Relaxed surfaces of Nb31S4Se4 (C2/m)

Miller indices refer to the conventional cell with roughly a = 25.5 Å, b = 3.4 Å, c = 17.2 Å, beta = 93.1°. A slab's termination, or an adsorbate's site, needn't be the most stable one. Unless it was free, the lattice is the bulk crystal's, which may come from another functional.

A (31-1) slab (124 Nb, 16 S and 16 Se atoms), relaxed in r2SCAN:
156
Lattice="13.5988 0 0 -1.9552 17.3441 0 0 0 27.5132" pbc="T T F"
S 2.512 9.991 7.179
Nb 3.446 12.205 7.602
Nb 7.798 0.628 7.746
Nb 9.324 3.094 7.692
Nb 4.618 15.034 7.745
Se 8.14 5.46 8.234
Se 8.697 11.585 8.163
Se 5.546 8.452 8.271
Nb 1.997 14.198 8.383
Nb 3.247 17.188 8.419
Nb 6.513 2.95 8.469
Nb 0.863 11.23 8.465
Nb 8.01 9.053 8.737
Nb 6.091 11.091 8.675
Nb 11.914 2.414 8.808
S 4.34 4.279 8.802
S 12.069 11.247 8.817
Nb 7.479 13.871 8.794
Nb 12.987 5.01 8.908
Nb 8.637 16.814 8.874
Nb -0.615 13.575 9.149
Nb 3.754 1.912 9.186
Nb 0.625 16.419 9.217
Se 11.36 7.22 9.298
Nb 3.627 9.946 9.488
Nb 10.434 4.683 9.596
Nb 4.777 13.11 9.719
Nb 6.013 16.085 9.728
Nb 9.242 1.666 9.768
Nb 1.157 1.356 9.989
Nb 10.384 12.679 9.954
Nb 11.524 15.637 9.997
Nb 2.25 4.29 10.106
Nb 8.936 7.034 10.431
S 1.16 9.759 10.444
Nb 7.849 4.034 10.494
Nb 2.156 12.278 10.504
Nb 6.557 1.047 10.561
Nb 3.366 15.329 10.582
Nb 7.643 11.784 10.747
S 0.646 6.059 10.819
Nb 6.496 8.728 10.765
Nb 8.882 14.913 10.834
Nb 12.104 0.595 10.862
Nb -0.352 3.574 10.969
Nb 5.132 3.427 11.275
Nb -0.546 11.424 11.293
Nb 3.924 0.263 11.432
Se 6.624 6.179 11.42
Nb 0.7 14.566 11.397
Nb 11.879 6.106 11.714
Se 3.94 8.464 11.707
Nb 4.98 11.096 11.705
Nb 10.649 2.951 11.827
Nb 6.247 14.148 11.757
Nb 7.481 17.19 11.799
S 10.653 11.36 12.049
Nb 2.516 2.557 12.191
S 3.424 5.029 12.223
Nb 11.683 13.82 12.174
Nb -0.669 16.86 12.198
Se 10.197 8.009 12.512
Nb 9.176 5.309 12.63
Nb 7.956 2.228 12.695
Nb 2.268 10.27 12.66
Nb 3.518 13.362 12.685
Nb 4.768 16.495 12.724
Se 7.417 10.12 12.801
Nb 9.04 13.04 13.031
Nb 10.275 16.096 13.011
Nb -0.119 1.864 13.067
Nb 1.049 4.992 13.116
Nb 5.296 1.528 13.525
Nb 7.745 7.59 13.477
S -0.12 10.164 13.503
Nb 0.877 12.654 13.499
Nb 2.072 15.733 13.515
Nb 6.555 4.593 13.559
Nb 10.818 1.134 13.921
Nb 12.012 4.213 13.94
S -0.591 6.704 13.938
Nb 6.336 12.273 13.882
Nb 7.595 15.34 13.912
Nb 5.143 9.276 13.967
Nb 11.838 11.876 14.323
Nb 2.615 0.773 14.426
Nb 3.85 3.83 14.408
Nb -0.592 15.004 14.37
Se 5.47 6.744 14.641
Nb 8.123 0.372 14.711
Nb 4.934 14.641 14.741
Nb 9.373 3.504 14.754
Nb 10.621 6.597 14.783
Nb 3.714 11.559 14.811
Se 2.692 8.86 14.934
Nb 13.56 0.008 15.238
S 9.464 11.84 15.216
Nb 10.373 14.312 15.248
Nb 1.208 3.047 15.264
S 2.235 5.507 15.391
Nb 2.239 13.917 15.609
Nb 3.452 17.023 15.633
Nb 6.643 2.719 15.681
Nb 7.91 5.769 15.737
Se 8.948 8.401 15.738
Nb 1.009 10.764 15.728
Nb 12.191 2.3 16.04
Se 6.265 10.687 16.023
Nb 8.965 16.605 16.007
Nb -0.163 5.442 16.147
Nb 7.757 13.444 16.164
Nb -0.358 13.296 16.47
Nb 4.008 1.951 16.606
S 12.243 10.812 16.623
Nb 0.785 16.274 16.573
Nb 5.249 5.08 16.695
Nb 6.39 8.136 16.676
Nb 9.526 1.536 16.856
Nb 10.735 4.586 16.937
Nb 5.041 12.836 16.946
Nb 6.331 15.82 16.879
S 11.73 7.105 16.999
Nb 3.954 9.834 17.014
Nb 10.639 12.581 17.333
Nb 1.371 1.227 17.439
Nb 11.735 15.513 17.448
Nb 2.512 4.185 17.483
Nb 6.876 0.78 17.702
Nb 8.115 3.753 17.72
Nb 3.645 15.202 17.661
Nb 2.455 12.188 17.843
Nb 9.263 6.916 17.955
Se 1.529 9.653 18.146
Nb 12.268 0.449 18.22
Nb -0.089 3.288 18.289
Nb 9.133 14.96 18.254
Nb -0.098 11.864 18.533
Nb 4.256 0.045 18.581
S 0.824 5.616 18.621
S 8.546 12.595 18.637
Nb 0.976 14.462 18.633
Nb 5.413 2.975 18.655
Nb 4.877 7.798 18.699
Nb 6.801 5.767 18.769
Nb 12.03 5.632 18.976
Nb 6.373 13.924 18.969
Nb 7.68 17.021 19.019
Nb 10.893 2.666 19.055
Se 7.339 8.406 19.171
Se 4.748 11.417 19.208
Se 4.199 5.262 19.282
Nb 8.267 1.826 19.691
Nb 3.561 13.784 19.746
Nb 5.057 16.252 19.693
Nb 9.443 4.659 19.838
S 10.381 6.871 20.262

A (511) slab (124 Nb, 16 S and 16 Se atoms), relaxed in r2SCAN:
156
Lattice="15.1593 0 0 1.2064 17.4122 0 0 0 25.786" pbc="T T F"
Se 12.642 6.402 7.628
Nb 14.301 2.009 7.682
Nb 8.812 12.608 7.686
Nb 11.716 1.249 7.793
S 3.735 11.553 7.827
Nb 6.319 11.784 7.843
Nb 11.442 13.672 7.818
Nb 14.542 14.496 7.778
Nb 1.971 15.206 7.77
Nb 4.694 16.123 7.888
S 4.476 3.713 7.983
Se 11.011 11.003 8.234
Se 9.069 7.302 8.549
Nb 11.361 8.432 8.616
Nb 12.763 3.95 8.708
Nb 0.392 4.611 8.726
Nb 2.97 5.512 8.745
Nb 10.137 3.127 8.837
Nb 1.891 0.537 8.855
Nb 4.72 1.378 8.877
Nb 7.245 14.481 8.943
Nb 9.974 15.391 8.86
Nb 12.734 16.141 8.947
Nb 7.464 2.318 8.959
Nb 1.829 12.672 8.974
Nb 4.557 13.672 8.983
Nb 15.435 17.083 8.952
Se 6.195 9.448 9.126
Nb 8.747 9.961 9.085
S 14.488 12.409 9.112
S 1.048 7.012 9.25
Nb 11.157 5.985 9.919
Nb 8.516 5.047 9.989
Nb 13.856 6.74 10.005
Nb 2.957 3.284 10.087
Nb 5.756 4.242 10.134
Nb 9.86 0.684 10.182
Nb 15.323 2.415 10.174
Nb 9.773 12.778 10.157
Nb 8.362 17.233 10.161
Nb 12.584 1.566 10.273
Nb 4.319 11.006 10.294
Nb 7.07 11.938 10.337
Nb 12.527 13.678 10.279
Nb 15.27 14.637 10.313
Nb 2.837 15.468 10.278
Nb 5.591 16.389 10.313
S 1.798 10.654 10.576
S 3.781 5.616 10.976
Se 12.192 8.517 10.987
Nb 9.531 7.963 11.125
Nb 1.244 5.388 11.324
Nb 13.676 4.44 11.413
Se 7.117 6.805 11.396
Nb 2.784 0.938 11.506
Nb 5.529 1.848 11.476
Nb 8.257 2.605 11.473
Nb 10.968 3.576 11.453
Nb 0.028 0.032 11.578
Se 9.33 10.576 11.568
Nb 15.077 12.014 11.623
Nb 2.684 12.969 11.631
Nb 8.185 14.781 11.589
Nb 10.846 15.621 11.623
Nb 5.426 13.86 11.67
Nb 13.59 16.496 11.658
Nb 6.906 9.433 11.751
Se 4.31 8.935 11.999
S 12.604 11.766 11.956
S 14.591 6.756 12.45
Nb 9.323 5.523 12.695
Nb 1.116 2.862 12.797
Nb 3.832 3.855 12.84
Nb 6.649 4.599 12.821
Nb 12.075 6.438 12.76
Nb 8.025 0.136 12.888
Nb 10.785 1.067 12.885
Nb 13.526 2.02 12.869
Nb 10.684 13.041 12.946
Nb 16.149 14.876 12.917
Nb 3.73 15.829 12.901
Nb 6.491 16.76 12.898
Nb 2.44 10.458 13.026
Nb 7.866 12.297 12.965
Nb 13.4 14.035 12.989
Nb 5.192 11.374 13.091
S 15.083 10.14 13.336
S 1.912 5.13 13.83
Se 10.206 7.962 13.787
Nb 7.609 7.463 14.035
Nb 0.926 0.4 14.128
Nb 9.089 3.036 14.116
Nb 3.669 1.275 14.163
Nb 6.331 2.115 14.197
Nb 11.832 3.927 14.155
Nb 14.598 4.882 14.163
Se 5.186 6.32 14.218
Nb 14.487 16.864 14.208
Nb 3.547 13.321 14.333
Nb 6.259 14.291 14.313
Nb 8.986 15.048 14.31
Nb 11.731 15.958 14.28
Se 7.399 10.091 14.39
Nb 15.999 12.456 14.373
Nb 13.271 11.508 14.462
Nb 4.984 8.933 14.661
Se 2.323 8.379 14.799
S 10.734 11.28 14.81
S 12.718 6.242 15.21
Nb 7.446 4.958 15.449
Nb 8.924 0.507 15.473
Nb 11.679 1.428 15.508
Nb 14.405 2.259 15.473
Nb 1.988 3.218 15.507
Nb 10.196 5.891 15.492
Nb 1.931 15.33 15.513
Nb 4.743 4.118 15.629
Nb 14.352 14.481 15.612
Nb 4.655 16.212 15.604
Nb 7.36 17.075 15.625
Nb 8.759 12.654 15.652
Nb 11.559 13.612 15.699
Nb 15.818 10.156 15.781
Nb 6 11.849 15.797
Nb 3.358 10.911 15.867
S 13.467 9.884 16.536
S 15.186 4.487 16.674
Nb 5.769 6.935 16.701
Se 8.321 7.448 16.66
Nb 1.781 0.755 16.839
Nb 7.27 2.415 16.843
Nb 9.958 3.224 16.803
Nb 12.686 4.225 16.812
Nb 7.051 14.578 16.827
Nb 15.446 17.225 16.834
Nb 4.541 1.505 16.926
Nb 4.378 13.769 16.949
Nb 9.796 15.518 16.909
Nb 12.624 16.359 16.931
Nb 11.546 11.384 17.041
Nb 14.124 12.285 17.06
Nb 1.752 12.946 17.077
Nb 3.154 8.464 17.17
Se 5.446 9.594 17.237
Se 3.505 5.893 17.552
S 10.039 13.183 17.803
Nb 9.821 0.773 17.898
Nb 8.196 5.112 17.943
Nb 12.544 1.69 18.016
Nb 15.133 2.4 18.008
Nb 3.073 3.224 17.968
S 10.78 5.343 17.959
Nb 2.8 15.647 17.993
Nb 5.703 4.288 18.1
Nb 15.374 14.887 18.104
Se 1.873 10.494 18.158

A (51-3) slab (155 Nb, 20 S and 20 Se atoms), relaxed in r2SCAN:
195
Lattice="15.1593 0 0 -6.1944 18.8685 0 0 0 28.1573" pbc="T T F"
Se 7.286 5.162 7.337
Nb 8.538 2.842 7.544
S 3.529 3.806 7.555
Nb 10.179 0.692 7.852
Nb 5.715 2.599 8.035
Nb 7.364 0.206 8.112
S -0.78 5.345 8.065
Nb 1.22 3.964 8.448
Se 10.228 7.397 8.42
Nb 2.73 16.83 8.409
Nb 2.95 1.619 8.539
Nb 3.194 11.863 8.618
Se 2.575 9.317 8.679
Se 5.804 12.152 8.741
Nb -1.563 18.433 8.693
Nb 0.025 16.241 8.766
Nb 13.671 3.103 8.918
Nb 12.075 5.586 8.929
Nb 1.565 13.91 8.86
Nb 0.251 1.03 9.068
Nb 7.715 7.218 9.167
Nb -4.318 17.719 9.206
Nb 9.289 4.999 9.253
S -1.871 10.966 9.343
Nb -1.045 13.341 9.301
Nb -2.704 15.493 9.329
Nb 5.066 9.708 9.383
Nb 0.602 10.99 9.372
Nb 10.965 2.745 9.468
Nb 12.664 0.271 9.611
Nb 9.756 14.914 9.745
Nb 8.073 16.924 9.699
Nb 6.597 4.399 9.831
Se 5.2 6.816 9.814
S 9.076 12.534 9.865
Nb 8.249 2.031 10.036
Nb -3.642 12.573 9.968
Nb 5.387 16.234 10.192
Nb 3.691 18.596 10.221
Nb 3.836 3.787 10.253
S 1.914 5.443 10.313
Nb 7.066 13.965 10.301
Nb 5.502 1.445 10.539
Nb 4.183 13.269 10.638
Nb -0.576 5.374 10.743
Nb 0.953 17.963 10.717
S 12.739 7.124 10.773
Nb 2.596 15.626 10.769
Nb 1.105 2.981 10.929
Se 8.324 9.005 11.019
Nb 10.233 7.106 11.144
Nb 2.783 0.7 11.152
Nb 3.177 10.211 11.161
Nb 1.465 12.6 11.288
Nb -0.168 14.954 11.344
Nb -1.803 17.27 11.274
Nb 11.863 4.625 11.362
Nb 13.529 2.26 11.512
Nb 7.464 6.346 11.7
Nb 5.759 8.668 11.722
Nb 8.967 18.842 11.657
Se 0.554 9.911 11.764
Nb -1.284 11.808 11.817
Nb -4.548 16.551 11.82
Nb 9.122 3.995 11.917
Nb -2.887 14.244 11.869
Nb 10.819 1.595 12.085
Nb 6.257 18.082 12.201
Nb 4.753 5.681 12.293
S -3.777 11.739 12.316
Nb 7.879 15.817 12.272
Nb 6.357 3.296 12.433
Nb 9.516 13.445 12.367
Se 3.329 7.919 12.515
Nb 8.043 0.931 12.634
S 7.034 13.347 12.698
Nb 3.507 17.415 12.735
Nb 1.987 5.011 12.816
Nb 5.148 15.03 12.765
S 0.06 6.647 12.877
Se 3.737 12.103 12.923
Nb 3.641 2.627 12.977
Nb 5.288 0.229 13.163
Nb 12.731 6.662 13.271
S 10.889 8.383 13.273
Nb 2.358 14.381 13.268
Nb 0.755 16.748 13.286
Nb -0.739 4.223 13.401
Nb 0.901 1.88 13.548
Nb 8.41 8.296 13.684
Se 6.541 10.189 13.736
Nb -3.665 18.363 13.696
Nb 10.003 5.908 13.79
Nb 11.677 3.569 13.928
Nb 1.304 11.358 13.882
Nb -0.347 13.683 13.882
Nb -2.006 15.984 13.87
Nb 13.309 1.176 14.079
Nb 8.747 17.652 14.229
Nb 7.271 5.237 14.288
Nb 5.611 7.538 14.275
Nb 3.961 9.863 14.275
Se -1.277 11.032 14.421
Nb -4.739 15.314 14.367
Nb 8.929 2.859 14.461
Nb -3.145 12.926 14.474
Nb 10.558 0.473 14.61
Nb 6.003 16.998 14.757
Nb 4.509 4.473 14.871
Nb 2.907 6.84 14.889
S 9.535 12.839 14.885
Nb 7.693 14.559 14.887
Nb 6.171 2.124 14.994
Se 1.527 9.118 15.235
Nb 1.623 18.594 15.181
S 5.205 14.574 15.28
Nb 3.277 16.21 15.341
Nb 1.757 3.806 15.423
Nb 0.117 6.192 15.392
Nb 3.416 1.422 15.524
S -1.77 7.875 15.459
Se 1.935 13.302 15.642
Nb -1.093 17.925 15.724
Nb 10.908 7.776 15.791
S 9.041 9.483 15.841
Nb 12.545 5.405 15.885
Nb 0.512 15.54 15.864
Nb -0.992 3.14 15.956
Nb 0.64 0.757 16.072
Nb -3.858 17.226 16.24
Nb 9.813 4.67 16.338
Nb 8.152 6.977 16.289
Nb 6.549 9.413 16.341
Se 4.71 11.31 16.393
Nb -0.494 12.553 16.436
Nb 11.457 2.379 16.5
Nb -2.199 14.876 16.457
Nb 13.089 0.093 16.646
Nb 5.432 6.267 16.813
Nb 8.561 16.596 16.796
Nb 7.068 3.951 16.883
Nb 3.8 8.621 16.869
Nb 8.676 1.652 17.005
Nb 2.087 11.01 16.996
Nb 10.19 14.115 17.013
Se -3.059 12.217 17.139
Nb 4.159 18.24 17.228
Nb 4.312 3.258 17.44
Nb 2.669 5.596 17.389
S 7.684 14.097 17.385
Nb 5.841 15.847 17.414
Nb 1.081 7.953 17.519
Nb 5.956 0.908 17.618
S 3.35 15.778 17.844
Nb 1.573 2.626 17.937
Nb -1.801 7.256 17.856
Nb 1.429 17.434 17.904
Nb -0.122 4.987 17.965
Nb 3.21 0.322 18.121
Nb 8.907 8.648 18.189
S 11.348 8.687 18.292
Se 0.064 14.406 18.343
Nb -1.333 16.822 18.326
Nb 10.668 6.307 18.412
Nb 13.955 2.082 18.547
Nb 12.351 4.297 18.458
Nb -5.701 18.476 18.689
Nb 7.969 5.728 18.828
Nb 4.663 10.232 18.785
S 7.135 10.255 18.814
Nb 0.199 11.513 18.774
Nb 6.31 7.88 18.856
Nb -4.024 16.223 18.904
Nb 9.582 3.502 18.951
Nb -2.45 14.004 18.99
Nb 11.208 1.323 19.089
Nb 8.349 15.636 19.229
Nb 6.752 18.119 19.239
Nb 3.699 7.311 19.297
Nb 5.239 4.98 19.391
Se -0.54 9.07 19.416
Nb 6.827 2.788 19.465
Nb 2.07 9.358 19.539
Se 2.69 11.905 19.478
Nb 8.509 0.734 19.619
Nb 2.535 4.391 19.748
Se 10.196 13.824 19.737
Nb 4.044 17.257 19.71
Nb 4.095 2.147 20.045
S 6.045 15.876 20.092
Nb -0.45 18.622 20.123
Nb 1.28 1.661 20.305
S 1.736 17.415 20.602
Nb -3.273 18.379 20.613
Se -2.021 16.059 20.82

A (51-1) slab (124 Nb, 16 S and 16 Se atoms), relaxed in r2SCAN:
156
Lattice="15.1593 0 0 -2.494 17.2748 0 0 0 26.8104" pbc="T T F"
S 1.799 10.417 7.649
Nb 4.325 10.769 7.695
Nb 5.351 13.387 8.054
Se 11.927 7.431 8.342
Nb 2.648 12.713 8.3
Se 9.099 10.1 8.367
Nb 6.366 16.356 8.416
S 12.65 11.679 8.547
Nb 10.217 1.902 8.645
Nb 3.692 15.627 8.594
Nb -0.04 11.716 8.67
Nb 7.431 1.313 8.795
Nb 11.02 5.018 8.76
Nb 0.924 14.689 8.924
Nb 8.587 4.3 8.98
Nb 4.667 0.488 9.125
Nb 9.486 7.583 9.19
Nb -1.804 13.97 9.16
S 3.581 4.798 9.261
Nb 5.751 3.533 9.375
Nb 6.878 9.185 9.373
Nb 7.738 12.215 9.379
Se 7.129 6.525 9.51
Se 4.293 8.778 9.496
Nb 10.61 12.784 9.498
Nb -0.703 16.853 9.451
Nb 2.945 2.437 9.572
Nb 11.673 15.902 9.692
Nb 0.25 1.71 9.877
Nb 9.009 15.038 9.914
Nb 5.143 11.441 10.019
Nb 12.699 0.841 10.173
Nb 1.265 4.692 10.187
Nb 2.381 10.486 10.228
S -0.623 6.268 10.341
Nb 6.233 14.449 10.334
Nb 13.692 3.858 10.378
Nb 9.904 0.156 10.594
S -0.127 10.231 10.672
Nb 3.502 13.653 10.698
Nb 11.015 3.231 10.799
Nb 12.106 6.412 10.803
Nb 4.64 16.721 10.933
Nb 0.753 12.783 10.967
Nb 8.301 2.498 11.072
Nb 9.343 5.634 11.281
Nb 13.159 11.829 11.257
Nb 1.842 15.869 11.251
Nb 5.519 1.717 11.421
Se 10.286 8.321 11.493
Se 7.468 10.569 11.48
Nb 6.67 4.807 11.635
S 10.714 11.611 11.648
Nb -0.915 14.998 11.571
Nb 2.747 0.801 11.789
Nb 7.663 7.924 11.848
Nb 11.493 14.127 11.82
Nb 3.888 4.025 11.864
Nb 5.018 9.442 12.043
Nb 8.756 13.173 12.087
Nb 12.627 17.223 12.068
Nb 1.122 3.043 12.252
S 1.944 5.54 12.417
Nb 5.983 12.536 12.413
Nb 9.911 16.338 12.35
Se 5.282 6.862 12.465
Se 2.417 8.999 12.456
Nb 13.553 2.226 12.574
Nb 7.17 15.525 12.717
Nb -0.568 5.408 12.754
Nb 3.297 11.667 12.751
Nb 10.841 1.392 12.924
Nb 11.908 4.525 13.118
Nb 0.547 10.798 13.073
Nb 4.401 14.781 13.058
Nb 8.047 0.61 13.267
S 12.753 7.039 13.294
Nb 9.174 3.747 13.442
Nb 1.641 13.91 13.368
S 13.221 10.618 13.516
Nb 2.768 17.047 13.544
Nb 10.268 6.859 13.737
Nb -1.093 13.133 13.692
Nb 6.414 2.876 13.752
Nb -0.026 16.266 13.887
Nb 3.645 2.132 14.094
Nb 7.518 5.99 14.06
Nb 11.383 12.249 14.056
Nb 12.421 15.431 14.236
Se 5.533 10.795 14.346
Nb 4.832 5.122 14.397
Se 8.398 8.658 14.355
S 8.871 12.117 14.393
Nb 0.904 1.319 14.46
Nb 9.693 14.614 14.558
Nb 13.347 0.434 14.742
Nb 2.059 4.484 14.723
Nb 5.797 8.215 14.767
Nb 6.927 13.632 14.946
Nb 14.481 3.531 14.991
Nb 3.152 9.733 14.962
Nb 8.068 16.856 15.021
Nb 11.731 2.66 15.24
S 0.101 6.047 15.162
Nb 4.146 12.85 15.176
Se 3.347 7.088 15.331
Se 0.53 9.336 15.317
Nb 5.296 15.941 15.389
Nb 1.472 12.023 15.529
Nb 8.973 1.789 15.559
Nb 12.815 5.828 15.554
Nb 2.514 15.159 15.738
Nb 10.062 4.874 15.843
Nb 6.175 0.936 15.877
Nb -1.291 11.246 16.008
Nb -0.2 14.426 16.012
Nb 7.313 4.005 16.112
S 10.942 7.426 16.139
Nb 3.405 0.226 16.216
Nb 12.283 13.799 16.433
Nb 4.582 3.208 16.477
S 11.438 11.39 16.469
Nb 8.434 7.171 16.583
Nb 9.55 12.965 16.623
Nb -1.883 16.816 16.637
Nb 5.672 6.216 16.791
Nb 1.806 2.619 16.897
Nb 10.565 15.948 16.933
Nb 14.301 1.755 17.118
Nb 7.87 15.22 17.238
Nb 0.205 4.873 17.313
Se 6.522 8.88 17.314
Se 3.686 11.132 17.301
Nb 11.518 0.805 17.359
Nb 3.077 5.442 17.432
Nb 3.938 8.472 17.438
Nb 5.064 14.124 17.436
S 7.234 12.859 17.55
Nb 1.329 10.074 17.621
Nb 12.619 3.687 17.651
Nb 6.148 17.169 17.685
Nb 2.228 13.357 17.83
Nb 9.891 2.968 17.886
Nb 3.384 16.344 18.015
Nb 10.855 5.941 18.14
Nb -0.204 12.639 18.05
Nb 7.123 2.03 18.216
Nb 0.598 15.756 18.165
S 13.324 5.978 18.264
Nb 4.449 1.301 18.394
Se 1.716 7.557 18.444
Nb 8.167 4.944 18.51
Se -1.112 10.226 18.468
Nb 5.464 4.271 18.756
Nb 6.49 6.888 19.116
S 9.016 7.24 19.162

A (510) slab (124 Nb, 16 S and 16 Se atoms), relaxed in r2SCAN with the first 60 atoms held:
156
Lattice="15.1593 0 0 -0.6438 17.1174 0 0 0 25.777" pbc="T T F"
Se 12.95 10.63 10.835
Nb 1.196 1.501 10.854
Nb 13.199 7.974 10.933
Nb 13.591 0.618 11.01
S 7.507 5.547 11.119
S 1.1 11.918 11.05
Nb 10.568 9.491 11.236
Nb 10.175 16.847 11.16
Se 10.816 6.836 11.335
Nb 7.412 15.964 11.316
Nb 4.998 5.38 11.462
Se 7.958 9.023 11.505
Nb 4.681 15.104 11.494
Nb 2.268 4.469 11.639
Nb 1.939 14.32 11.667
Nb 14.707 3.639 11.825
Nb 14.372 13.405 11.846
Nb 11.958 2.694 11.988
Nb 11.558 12.565 11.969
Nb 9.211 1.836 12.156
Nb 8.879 11.651 12.181
Nb 6.446 0.978 12.311
S 3.164 6.921 12.294
Nb 6.102 10.756 12.327
Nb 3.7 0.139 12.48
Nb 0.655 6.64 12.633
Nb 0.311 16.418 12.65
S 3.593 10.475 12.667
Nb 13.037 5.745 12.78
Nb 12.705 15.56 12.805
Nb 10.359 4.831 12.991
Nb 9.959 14.701 12.972
Nb 7.544 3.991 13.115
Nb 7.209 13.757 13.136
Nb 4.818 3.076 13.294
Nb 4.489 12.927 13.322
Nb 2.076 2.292 13.467
Se 13.958 8.372 13.456
Nb 1.759 12.016 13.499
Nb 14.505 1.431 13.645
Se 11.1 10.56 13.626
Nb 11.349 7.905 13.724
Nb 11.741 0.548 13.801
S 14.409 11.849 13.842
S 5.657 5.477 13.911
Nb 8.717 9.422 14.028
Nb 8.325 16.778 13.951
Se 8.966 6.766 14.126
Nb 5.561 15.895 14.107
Nb 3.148 5.311 14.253
Se 6.108 8.954 14.296
Nb 2.831 15.034 14.285
Nb 0.418 4.399 14.43
Nb 0.089 14.25 14.458
Nb 12.857 3.569 14.616
Nb 12.522 13.335 14.637
Nb 10.107 2.625 14.78
Nb 9.707 12.495 14.761
Nb 7.361 1.766 14.947
Nb 7.029 11.581 14.972
Nb 14.022 4.756 7.569
Se 1.305 5.876 7.597
Se 14.532 10.466 7.64
Nb 13.618 14.968 7.716
S 8.949 5.171 7.83
Nb 10.864 14.124 7.821
Nb 8.525 2.739 7.861
Nb 11.243 4.179 7.899
Nb 8.152 13.235 7.945
Nb 5.753 2.31 8.085
S 2.942 12.301 8.078
Nb 3.021 1.389 8.209
Nb -0.276 7.96 8.247
Nb 5.482 12.446 8.211
Nb 0.402 0.73 8.324
Se 12.536 6.802 8.324
Nb 12.097 16.876 8.382
Se 9.817 9.422 8.527
Nb 12.383 9.497 8.63
Nb 9.304 16.057 8.567
Nb 6.576 15.192 8.675
Nb 4.003 4.303 8.793
Nb 6.675 5.033 8.795
Nb 3.836 14.488 8.891
Nb 1.334 3.561 9.031
Nb 13.422 12.664 9.055
Nb 13.776 2.705 9.214
S 4.85 6.679 9.177
Nb 1.023 13.511 9.168
Nb 11.03 1.853 9.349
Nb 10.729 11.81 9.409
Nb 8.299 0.923 9.644
Nb 7.96 10.956 9.608
Nb 5.521 0.155 9.74
Nb 2.49 6.505 9.903
S 5.477 10.586 9.859
Nb 2.129 16.413 9.883
Nb 14.849 5.773 9.962
Nb 14.538 15.622 10.081
Nb 9.333 4.034 10.226
Nb 12.177 4.892 10.235
Nb 11.798 14.771 10.237
Nb 9.049 13.869 10.407
Nb 6.611 3.087 10.532
Se 0.719 8.401 10.524
Nb 6.33 13.05 10.593
Nb 3.876 2.295 10.689
Nb 3.587 12.061 10.686
Nb 4.63 0.902 15.041
S 1.3 6.879 15.068
Nb 1.885 0.082 15.206
Nb 4.283 10.664 15.285
Nb 13.644 16.383 15.376
Nb 11.164 5.643 15.544
Nb 13.966 6.599 15.495
S 1.725 10.481 15.545
Nb 10.884 15.479 15.537
Nb 8.111 14.663 15.73
Nb 8.428 4.793 15.811
Nb 5.349 13.797 15.845
Nb 5.684 3.881 15.964
Nb 3.016 2.94 16.07
Nb 2.676 13.003 16.125
Nb 0.282 2.27 16.199
Nb -0.014 12.152 16.242
Se 12.067 8.298 16.337
Nb 12.637 1.321 16.38
Nb 9.5 7.835 16.419
Nb 9.885 0.453 16.539
Se 9.234 10.505 16.596
Nb 6.83 9.465 16.741
Nb 6.48 16.77 16.743
S 3.706 5.276 16.769
Nb 1.209 5.155 16.86
Nb 3.72 15.915 16.888
S 12.792 11.976 16.989
Nb 1.01 15.133 17.082
Nb 13.646 4.178 17.158
Nb 10.628 13.277 17.182
Nb 13.424 14.363 17.244
Nb 8.171 2.552 17.43
Nb 10.959 3.371 17.356
Nb 7.755 12.602 17.403
Nb 5.519 1.568 17.548
Se 7.366 6.857 17.504
Nb 5.192 11.74 17.599
Nb 2.808 0.753 17.677
Se 4.386 9.175 17.652
Nb 15.112 0.082 17.786
Nb 2.5 11 17.755
Nb 12.031 6.204 17.926
Nb 11.714 16.254 17.992
S 14.563 6.336 18.083
Nb 9.118 15.339 18.067
Nb 9.411 5.246 18.18
S 1.184 12.97 18.326
